Relaxed point defects in Cu3Sn (P63/mmc)

Each is one defect in a periodic cell, named by the atoms that it adds and removes. Nearby atoms may have rearranged, and its site needn't be the most stable one. Unless it was free, the lattice is the bulk crystal's, which may come from another functional.

Mg in place of one Cu atom (Cu35MgSn12), relaxed in r2SCAN:
48
Lattice="8.2677 4.7733 0 -8.2677 4.7733 0 2.7559 4.7733 8.5399" pbc="T T T"
Sn -0.094 3.208 1.066
Cu -2.788 3.292 1.07
Mg 2.756 3.364 1.067
Cu -6.94 5.535 1.07
Cu -4.083 5.535 1.065
Cu -1.512 5.519 1.068
Cu 7.023 5.519 1.066
Cu 1.38 5.58 1.071
Cu 4.131 5.58 1.064
Sn 2.756 7.943 1.067
Sn -2.662 7.982 1.069
Cu 0.032 8.066 1.065
Cu 1.416 4.014 3.236
Cu 4.114 4.005 3.241
Cu -1.503 4.055 3.218
Cu 2.761 6.174 3.172
Cu -2.783 6.28 3.196
Cu 8.291 6.279 3.192
Sn -0.02 6.37 3.209
Sn 5.53 6.371 3.216
Cu -1.263 8.824 3.218
Cu 1.287 8.795 3.199
Cu 4.216 8.792 3.203
Sn -5.512 6.32 3.274
Cu -1.463 5.52 5.337
Cu 1.463 5.52 5.338
Cu 4.034 5.504 5.327
Sn 2.742 7.93 5.305
Sn 8.268 7.946 5.337
Cu 0 8.04 5.337
Cu -5.507 8.073 5.333
Cu 5.507 8.073 5.342
Cu -1.269 10.272 5.326
Cu 1.269 10.272 5.349
Cu 4.233 10.277 5.348
Sn -2.742 7.93 5.37
Sn 5.512 6.32 7.401
Cu 4.154 8.779 7.434
Cu 6.852 8.788 7.439
Cu 2.783 6.28 7.479
Sn 0.02 6.37 7.466
Cu -4.216 8.792 7.472
Cu -1.287 8.795 7.476
Cu 1.263 8.824 7.457
Cu 9.77 8.828 7.457
Cu 5.507 10.947 7.503
Cu -0.023 11.053 7.483
Sn 2.738 11.144 7.459
